Relaxed structures from a DFT study of atomic H adsorbed on Al-terminated θ-CuAl2(001) precovered with 9.6 Cl per nm²

They can include metastable forms and reference structures, such as a clean host or a free molecule. Learned potentials proposed many of the starting structures, and made any amorphous part.

A slab (Al64Cl14Cu24H), relaxed in rev-vdW-DF2 with the first 48 atoms held:
103
Lattice="12.0884 0 0 0 12.0884 0 0 0 22.5" pbc="T T F"
Al 3.979 0.957 6
Al 10.023 0.957 6
Al 0.957 2.065 6
Al 7.001 2.065 6
Al 5.088 3.979 6
Al 11.132 3.979 6
Al 2.065 5.088 6
Al 8.11 5.088 6
Al 3.979 7.001 6
Al 10.023 7.001 6
Al 0.957 8.11 6
Al 7.001 8.11 6
Al 5.088 10.023 6
Al 11.132 10.023 6
Al 2.065 11.132 6
Al 8.11 11.132 6
Cu 0 0 7.218
Cu 6.044 0 7.218
Cu 3.022 3.022 7.218
Cu 9.066 3.022 7.218
Cu 0 6.044 7.218
Cu 6.044 6.044 7.218
Cu 3.022 9.066 7.218
Cu 9.066 9.066 7.218
Al 2.065 0.957 8.435
Al 8.11 0.957 8.435
Al 5.088 2.065 8.435
Al 11.132 2.065 8.435
Al 0.957 3.979 8.435
Al 7.001 3.979 8.435
Al 3.979 5.088 8.435
Al 10.023 5.088 8.435
Al 2.065 7.001 8.435
Al 8.11 7.001 8.435
Al 5.088 8.11 8.435
Al 11.132 8.11 8.435
Al 0.957 10.023 8.435
Al 7.001 10.023 8.435
Al 3.979 11.132 8.435
Al 10.023 11.132 8.435
Cu 0 0 9.653
Cu 6.044 0 9.653
Cu 3.022 3.022 9.653
Cu 9.066 3.022 9.653
Cu 0 6.044 9.653
Cu 6.044 6.044 9.653
Cu 3.022 9.066 9.653
Cu 9.066 9.066 9.653
Al 3.972 0.948 10.803
Al 1.023 1.999 10.839
Al 5.12 3.935 10.768
Al 11.197 3.914 10.829
Al 3.942 6.992 10.766
Al 5.144 9.966 10.774
Al 11.177 9.989 10.767
Al 2.074 11.137 10.804
Al 8.119 11.169 10.765
Al 10.038 0.914 10.878
Al 7.034 1.968 10.924
Al 2.108 5.073 10.878
Al 8.126 5.083 10.908
Al 10.027 6.983 10.908
Al 1.054 8.076 10.925
Al 7.042 8.069 10.911
Cu 3.155 9.182 12.023
Cu 5.927 11.955 12.023
Cu 9.087 2.914 12.15
Cu 3.069 2.989 12.139
Cu 0.107 6.022 12.149
Cu 0.034 12.041 12.139
Cu 6 5.995 12.222
Cu 9.118 9.111 12.22
Al 10.046 5.063 13.069
H 2.961 0.06 13.203
Al 5.106 1.842 13.23
Al 11.227 2.045 13.175
Al 6.997 3.82 13.176
Al 0.976 3.883 13.173
Al 11.289 8.11 13.178
Al 1.178 10.003 13.23
Al 8.036 7.077 13.309
Al 4.676 7.78 13.268
Al 7.329 10.431 13.263
Al 1.793 1.227 13.463
Al 4.442 4.486 13.525
Al 10.626 10.668 13.525
Al 4.114 10.994 13.636
Al 8.637 1.869 14.313
Al 1.156 6.473 14.31
Cl 5.655 9.452 14.798
Cl 3.206 7.193 15.009
Cl 7.919 11.903 15.003
Cl 4.775 0.666 15.198
Cl 10.119 4.987 15.21
Cl 2.352 10.335 15.198
Cl 10.553 1.748 15.42
Cl 1.272 4.557 15.418
Cl 7.821 7.306 15.445
Cl 1.617 1.405 15.596
Cl 7.434 3.179 15.59
Cl 11.927 7.673 15.585
Cl 4.489 4.318 15.67
Cl 10.791 10.619 15.67

A slab (Al64Cl14Cu24H), relaxed in rev-vdW-DF2 with the first 48 atoms held:
103
Lattice="12.0884 0 0 0 12.0884 0 0 0 22.5" pbc="T T F"
Al 3.979 0.957 6
Al 10.023 0.957 6
Al 0.957 2.065 6
Al 7.001 2.065 6
Al 5.088 3.979 6
Al 11.132 3.979 6
Al 2.065 5.088 6
Al 8.11 5.088 6
Al 3.979 7.001 6
Al 10.023 7.001 6
Al 0.957 8.11 6
Al 7.001 8.11 6
Al 5.088 10.023 6
Al 11.132 10.023 6
Al 2.065 11.132 6
Al 8.11 11.132 6
Cu 0 0 7.218
Cu 6.044 0 7.218
Cu 3.022 3.022 7.218
Cu 9.066 3.022 7.218
Cu 0 6.044 7.218
Cu 6.044 6.044 7.218
Cu 3.022 9.066 7.218
Cu 9.066 9.066 7.218
Al 2.065 0.957 8.435
Al 8.11 0.957 8.435
Al 5.088 2.065 8.435
Al 11.132 2.065 8.435
Al 0.957 3.979 8.435
Al 7.001 3.979 8.435
Al 3.979 5.088 8.435
Al 10.023 5.088 8.435
Al 2.065 7.001 8.435
Al 8.11 7.001 8.435
Al 5.088 8.11 8.435
Al 11.132 8.11 8.435
Al 0.957 10.023 8.435
Al 7.001 10.023 8.435
Al 3.979 11.132 8.435
Al 10.023 11.132 8.435
Cu 0 0 9.653
Cu 6.044 0 9.653
Cu 3.022 3.022 9.653
Cu 9.066 3.022 9.653
Cu 0 6.044 9.653
Cu 6.044 6.044 9.653
Cu 3.022 9.066 9.653
Cu 9.066 9.066 9.653
Al 5.137 3.879 10.668
Al 11.212 9.994 10.725
Al 3.997 0.942 10.836
Al 1.024 1.988 10.841
Al 11.229 3.879 10.79
Al 8.133 5.116 10.762
Al 10.024 7.05 10.83
Al 5.154 9.955 10.769
Al 2.115 11.169 10.76
Al 8.112 11.153 10.768
Al 10.021 0.941 10.902
Al 7.082 1.929 10.882
Al 2.129 5.096 10.92
Al 1.073 8.013 10.896
Al 7.053 8.067 10.934
Al 4.022 7.026 11.049
Cu 0.031 0.007 12.103
Cu 3.023 2.926 12.116
Cu 6.075 5.97 12.061
Cu 3.147 9.15 12.075
Cu 6.013 11.991 12.065
Cu 9.072 2.978 12.185
Cu 0.052 6.041 12.217
Cu 9.118 9.196 12.159
Al 9.894 5.203 12.819
Al 6.825 3.795 12.873
Al 1.005 9.921 12.936
Al 11.138 8.162 13.142
Al 11.157 2.052 13.232
Al 0.925 3.881 13.184
Al 4.273 4.711 13.23
Al 5.046 1.905 13.317
Al 4.188 11.098 13.297
Al 1.796 1.203 13.509
Al 10.6 10.819 13.501
Al 7.655 10.859 13.452
Al 7.429 7.565 13.568
H 2.787 11.901 13.661
Al 3.893 8.279 14.13
Al 0.664 6.45 14.54
Al 8.428 2.442 14.596
Cl 8.736 6.017 14.659
Cl 7.867 0.317 15.145
Cl 5.585 7.129 15.1
Cl 7.691 9.309 15.163
Cl 3.846 4.519 15.322
Cl 4.721 1.268 15.353
Cl 4.341 10.155 15.399
Cl 10.464 2.223 15.483
Cl 1.432 1.23 15.631
Cl 0.626 4.567 15.633
Cl 2.345 7.54 15.629
Cl 11.204 7.688 15.561
Cl 10.827 10.937 15.634
Cl 7.373 3.487 16.148

A slab (Al64Cl14Cu24H), relaxed in rev-vdW-DF2 with the first 48 atoms held:
103
Lattice="12.0884 0 0 0 12.0884 0 0 0 22.5" pbc="T T F"
Al 3.979 0.957 6
Al 10.023 0.957 6
Al 0.957 2.065 6
Al 7.001 2.065 6
Al 5.088 3.979 6
Al 11.132 3.979 6
Al 2.065 5.088 6
Al 8.11 5.088 6
Al 3.979 7.001 6
Al 10.023 7.001 6
Al 0.957 8.11 6
Al 7.001 8.11 6
Al 5.088 10.023 6
Al 11.132 10.023 6
Al 2.065 11.132 6
Al 8.11 11.132 6
Cu 0 0 7.218
Cu 6.044 0 7.218
Cu 3.022 3.022 7.218
Cu 9.066 3.022 7.218
Cu 0 6.044 7.218
Cu 6.044 6.044 7.218
Cu 3.022 9.066 7.218
Cu 9.066 9.066 7.218
Al 2.065 0.957 8.435
Al 8.11 0.957 8.435
Al 5.088 2.065 8.435
Al 11.132 2.065 8.435
Al 0.957 3.979 8.435
Al 7.001 3.979 8.435
Al 3.979 5.088 8.435
Al 10.023 5.088 8.435
Al 2.065 7.001 8.435
Al 8.11 7.001 8.435
Al 5.088 8.11 8.435
Al 11.132 8.11 8.435
Al 0.957 10.023 8.435
Al 7.001 10.023 8.435
Al 3.979 11.132 8.435
Al 10.023 11.132 8.435
Cu 0 0 9.653
Cu 6.044 0 9.653
Cu 3.022 3.022 9.653
Cu 9.066 3.022 9.653
Cu 0 6.044 9.653
Cu 6.044 6.044 9.653
Cu 3.022 9.066 9.653
Cu 9.066 9.066 9.653
Al 8.122 11.149 10.745
Al 3.98 0.931 10.831
Al 10.034 0.926 10.85
Al 0.967 2.063 10.777
Al 5.102 3.946 10.779
Al 11.155 3.953 10.807
Al 3.943 6.993 10.773
Al 5.152 9.972 10.76
Al 11.149 10.025 10.796
Al 2.077 11.153 10.823
Al 7.017 1.99 10.914
Al 2.096 5.092 10.883
Al 8.112 5.075 10.918
Al 10.016 6.993 10.933
Al 1.014 8.103 10.911
Al 7.033 8.07 10.906
Cu 3.135 9.166 12.009
Cu 0.05 0.012 12.12
Cu 9.051 2.905 12.118
Cu 3.028 2.99 12.144
Cu 6.025 11.953 12.059
Cu 6.001 5.995 12.243
Cu 0.059 6.051 12.15
Cu 9.095 9.12 12.206
Al 10.007 5.022 13.079
Al 5.063 1.855 13.16
Al 11.139 2.098 13.178
Al 7.031 3.77 13.228
Al 0.923 3.924 13.162
Al 11.249 8.199 13.177
Al 1.117 10.048 13.186
Al 8.015 7.115 13.315
Al 4.615 7.737 13.308
Al 1.684 1.324 13.447
Al 7.604 10.717 13.447
H 9.083 12.033 13.376
Al 4.455 4.483 13.517
Al 4.203 10.839 13.527
Al 10.494 10.863 13.463
Al 8.468 1.41 14.195
Al 1.04 6.485 14.328
Cl 5.5 9.346 14.807
Cl 4.528 0.606 15.026
Cl 3.061 7.223 15.016
Cl 2.287 10.433 15.095
Cl 9.982 4.937 15.218
Cl 10.387 1.681 15.338
Cl 1.189 4.572 15.429
Cl 7.9 7.449 15.441
Cl 7.352 2.941 15.452
Cl 7.607 11.704 15.532
Cl 1.49 1.43 15.588
Cl 11.766 7.67 15.566
Cl 10.758 10.624 15.588
Cl 4.477 4.369 15.666

A slab (Al64Cl14Cu24H), relaxed in rev-vdW-DF2 with the first 48 atoms held:
103
Lattice="12.0884 0 0 0 12.0884 0 0 0 22.5" pbc="T T F"
Al 3.979 0.957 6
Al 10.023 0.957 6
Al 0.957 2.065 6
Al 7.001 2.065 6
Al 5.088 3.979 6
Al 11.132 3.979 6
Al 2.065 5.088 6
Al 8.11 5.088 6
Al 3.979 7.001 6
Al 10.023 7.001 6
Al 0.957 8.11 6
Al 7.001 8.11 6
Al 5.088 10.023 6
Al 11.132 10.023 6
Al 2.065 11.132 6
Al 8.11 11.132 6
Cu 0 0 7.218
Cu 6.044 0 7.218
Cu 3.022 3.022 7.218
Cu 9.066 3.022 7.218
Cu 0 6.044 7.218
Cu 6.044 6.044 7.218
Cu 3.022 9.066 7.218
Cu 9.066 9.066 7.218
Al 2.065 0.957 8.435
Al 8.11 0.957 8.435
Al 5.088 2.065 8.435
Al 11.132 2.065 8.435
Al 0.957 3.979 8.435
Al 7.001 3.979 8.435
Al 3.979 5.088 8.435
Al 10.023 5.088 8.435
Al 2.065 7.001 8.435
Al 8.11 7.001 8.435
Al 5.088 8.11 8.435
Al 11.132 8.11 8.435
Al 0.957 10.023 8.435
Al 7.001 10.023 8.435
Al 3.979 11.132 8.435
Al 10.023 11.132 8.435
Cu 0 0 9.653
Cu 6.044 0 9.653
Cu 3.022 3.022 9.653
Cu 9.066 3.022 9.653
Cu 0 6.044 9.653
Cu 6.044 6.044 9.653
Cu 3.022 9.066 9.653
Cu 9.066 9.066 9.653
Al 11.235 3.872 10.636
Al 3.951 0.948 10.821
Al 0.996 2.014 10.798
Al 5.066 3.974 10.794
Al 2.116 5.098 10.835
Al 3.981 7.007 10.754
Al 5.163 9.942 10.755
Al 11.131 10.032 10.797
Al 2.092 11.139 10.822
Al 8.091 11.127 10.813
Al 9.983 0.902 10.88
Al 6.983 2.012 10.881
Al 8.117 5.099 10.916
Al 10.046 7.023 10.915
Al 1.019 8.14 10.877
Al 7.076 8.035 10.973
Cu 5.928 11.99 12.009
Cu 0.007 0.026 12.144
Cu 9.01 2.938 12.132
Cu 2.979 2.979 12.124
Cu 0.162 6.123 12.102
Cu 3.162 9.113 12.063
Cu 5.994 6.016 12.242
Cu 9.053 9.048 12.373
Al 10.227 4.968 12.834
Al 11.146 2.149 13.137
Al 6.847 3.834 13.111
Al 0.896 4.009 13.144
Al 5.019 1.896 13.198
Al 11.367 8.156 13.181
Al 1.168 10.102 13.16
H 3.013 6.037 13.421
Al 7.362 10.585 13.38
Al 1.662 1.359 13.473
Al 4.207 4.611 13.469
Al 4.295 7.463 13.47
Al 10.597 10.704 13.515
Al 4.237 10.961 13.523
Al 7.758 7.158 13.646
Al 1.524 6.686 14.243
Al 8.585 2.083 14.358
Cl 9.548 5.83 14.736
Cl 5.716 9.781 14.865
Cl 2.39 10.637 15.035
Cl 7.901 0.068 15.081
Cl 4.635 0.815 15.127
Cl 1.095 4.774 15.358
Cl 10.497 2.147 15.466
Cl 12.075 7.833 15.473
Cl 1.527 1.582 15.605
Cl 7.38 3.463 15.561
Cl 4.308 4.318 15.596
Cl 3.309 7.532 15.56
Cl 6.936 7.131 15.668
Cl 10.814 10.846 15.651

A slab (Al64Cl14Cu24H), relaxed in rev-vdW-DF2 with the first 48 atoms held:
103
Lattice="12.0884 0 0 0 12.0884 0 0 0 22.5" pbc="T T F"
Al 3.979 0.957 6
Al 10.023 0.957 6
Al 0.957 2.065 6
Al 7.001 2.065 6
Al 5.088 3.979 6
Al 11.132 3.979 6
Al 2.065 5.088 6
Al 8.11 5.088 6
Al 3.979 7.001 6
Al 10.023 7.001 6
Al 0.957 8.11 6
Al 7.001 8.11 6
Al 5.088 10.023 6
Al 11.132 10.023 6
Al 2.065 11.132 6
Al 8.11 11.132 6
Cu 0 0 7.218
Cu 6.044 0 7.218
Cu 3.022 3.022 7.218
Cu 9.066 3.022 7.218
Cu 0 6.044 7.218
Cu 6.044 6.044 7.218
Cu 3.022 9.066 7.218
Cu 9.066 9.066 7.218
Al 2.065 0.957 8.435
Al 8.11 0.957 8.435
Al 5.088 2.065 8.435
Al 11.132 2.065 8.435
Al 0.957 3.979 8.435
Al 7.001 3.979 8.435
Al 3.979 5.088 8.435
Al 10.023 5.088 8.435
Al 2.065 7.001 8.435
Al 8.11 7.001 8.435
Al 5.088 8.11 8.435
Al 11.132 8.11 8.435
Al 0.957 10.023 8.435
Al 7.001 10.023 8.435
Al 3.979 11.132 8.435
Al 10.023 11.132 8.435
Cu 0 0 9.653
Cu 6.044 0 9.653
Cu 3.022 3.022 9.653
Cu 9.066 3.022 9.653
Cu 0 6.044 9.653
Cu 6.044 6.044 9.653
Cu 3.022 9.066 9.653
Cu 9.066 9.066 9.653
Al 11.229 3.872 10.682
Al 3.925 6.972 10.74
Al 5.189 9.93 10.73
Al 3.944 0.93 10.803
Al 0.989 2.011 10.802
Al 7.023 1.957 10.844
Al 5.084 3.933 10.754
Al 11.159 10.027 10.77
Al 8.101 11.132 10.783
Al 2.074 11.152 10.812
Al 9.986 0.898 10.893
Al 2.101 5.074 10.882
Al 8.134 5.129 10.865
Al 10.048 7.041 10.879
Al 7.066 8.009 10.911
Al 1.054 8.121 10.879
Cu 3.184 9.214 12.019
Cu 5.9 11.966 12.001
Cu 0.005 0 12.147
Cu 2.988 2.94 12.137
Cu 0.145 6.098 12.148
Cu 9.029 2.927 12.16
Cu 5.955 5.966 12.247
Cu 9.106 9.151 12.326
Al 10.131 5.036 12.828
Al 6.829 3.713 12.921
Al 0.888 3.943 13.15
Al 11.397 8.252 13.051
Al 5.004 1.798 13.234
Al 11.116 2.097 13.177
Al 1.218 10.117 13.218
Al 4.583 7.723 13.262
Al 7.425 10.702 13.353
Al 1.659 1.315 13.453
Al 4.321 4.458 13.501
H 8.226 8.125 13.53
Al 10.612 10.744 13.564
Al 4.258 10.889 13.563
Al 7.389 6.725 14.068
Al 1.071 6.551 14.369
Al 8.479 2.22 14.522
Cl 9.387 5.684 14.823
Cl 5.835 9.556 14.794
Cl 7.929 0.044 15.084
Cl 4.642 0.629 15.148
Cl 3.16 7.161 15.06
Cl 2.444 10.417 15.137
Cl 10.501 2.136 15.459
Cl 0.934 4.617 15.45
Cl 1.532 1.422 15.59
Cl 4.201 4.114 15.609
Cl 11.893 7.78 15.649
Cl 10.868 10.875 15.692
Cl 7.357 3.203 16.051
Cl 6.604 6.761 16.067

A slab (Al64Cl14Cu24), relaxed in rev-vdW-DF2 with the first 48 atoms held:
102
Lattice="12.0884 0 0 0 12.0884 0 0 0 22.5" pbc="T T F"
Al 3.979 0.957 6
Al 10.023 0.957 6
Al 0.957 2.065 6
Al 7.001 2.065 6
Al 5.088 3.979 6
Al 11.132 3.979 6
Al 2.065 5.088 6
Al 8.11 5.088 6
Al 3.979 7.001 6
Al 10.023 7.001 6
Al 0.957 8.11 6
Al 7.001 8.11 6
Al 5.088 10.023 6
Al 11.132 10.023 6
Al 2.065 11.132 6
Al 8.11 11.132 6
Cu 0 0 7.218
Cu 6.044 0 7.218
Cu 3.022 3.022 7.218
Cu 9.066 3.022 7.218
Cu 0 6.044 7.218
Cu 6.044 6.044 7.218
Cu 3.022 9.066 7.218
Cu 9.066 9.066 7.218
Al 2.065 0.957 8.435
Al 8.11 0.957 8.435
Al 5.088 2.065 8.435
Al 11.132 2.065 8.435
Al 0.957 3.979 8.435
Al 7.001 3.979 8.435
Al 3.979 5.088 8.435
Al 10.023 5.088 8.435
Al 2.065 7.001 8.435
Al 8.11 7.001 8.435
Al 5.088 8.11 8.435
Al 11.132 8.11 8.435
Al 0.957 10.023 8.435
Al 7.001 10.023 8.435
Al 3.979 11.132 8.435
Al 10.023 11.132 8.435
Cu 0 0 9.653
Cu 6.044 0 9.653
Cu 3.022 3.022 9.653
Cu 9.066 3.022 9.653
Cu 0 6.044 9.653
Cu 6.044 6.044 9.653
Cu 3.022 9.066 9.653
Cu 9.066 9.066 9.653
Al 11.231 3.878 10.637
Al 3.959 0.952 10.824
Al 0.988 2.014 10.792
Al 5.061 3.978 10.821
Al 2.129 5.104 10.837
Al 3.988 7.015 10.773
Al 5.163 9.95 10.765
Al 11.124 10.036 10.792
Al 2.093 11.145 10.816
Al 8.091 11.13 10.808
Al 9.981 0.912 10.882
Al 6.982 2.018 10.888
Al 8.104 5.093 10.918
Al 10.036 7.013 10.896
Al 1.024 8.139 10.886
Al 7.073 8.045 10.975
Cu 5.929 11.999 12.015
Cu 2.968 2.974 12.122
Cu 9.006 2.964 12.132
Cu 0.164 6.092 12.072
Cu 3.164 9.122 12.074
Cu 12.083 0.026 12.152
Cu 5.984 6.04 12.251
Cu 9.063 9.04 12.363
Al 10.245 4.974 12.853
Al 11.146 2.16 13.138
Al 6.806 3.869 13.139
Al 5 1.932 13.213
Al 0.914 4.022 13.19
Al 11.405 8.127 13.159
Al 1.184 10.126 13.172
Al 7.385 10.602 13.378
Al 1.656 1.357 13.473
Al 4.028 4.751 13.459
Al 4.255 7.46 13.501
Al 10.605 10.667 13.524
Al 4.27 10.94 13.555
Al 7.761 7.169 13.663
Al 1.751 6.582 14.168
Al 8.582 2.117 14.352
Cl 9.629 5.88 14.751
Cl 5.781 9.791 14.879
Cl 7.908 0.104 15.072
Cl 4.627 0.785 15.115
Cl 2.419 10.582 15.055
Cl 0.225 7.84 15.348
Cl 1.077 4.756 15.399
Cl 10.498 2.132 15.461
Cl 4.306 4.177 15.535
Cl 1.517 1.528 15.607
Cl 7.412 3.532 15.556
Cl 7.033 7.162 15.71
Cl 3.528 7.484 15.662
Cl 10.784 10.766 15.666
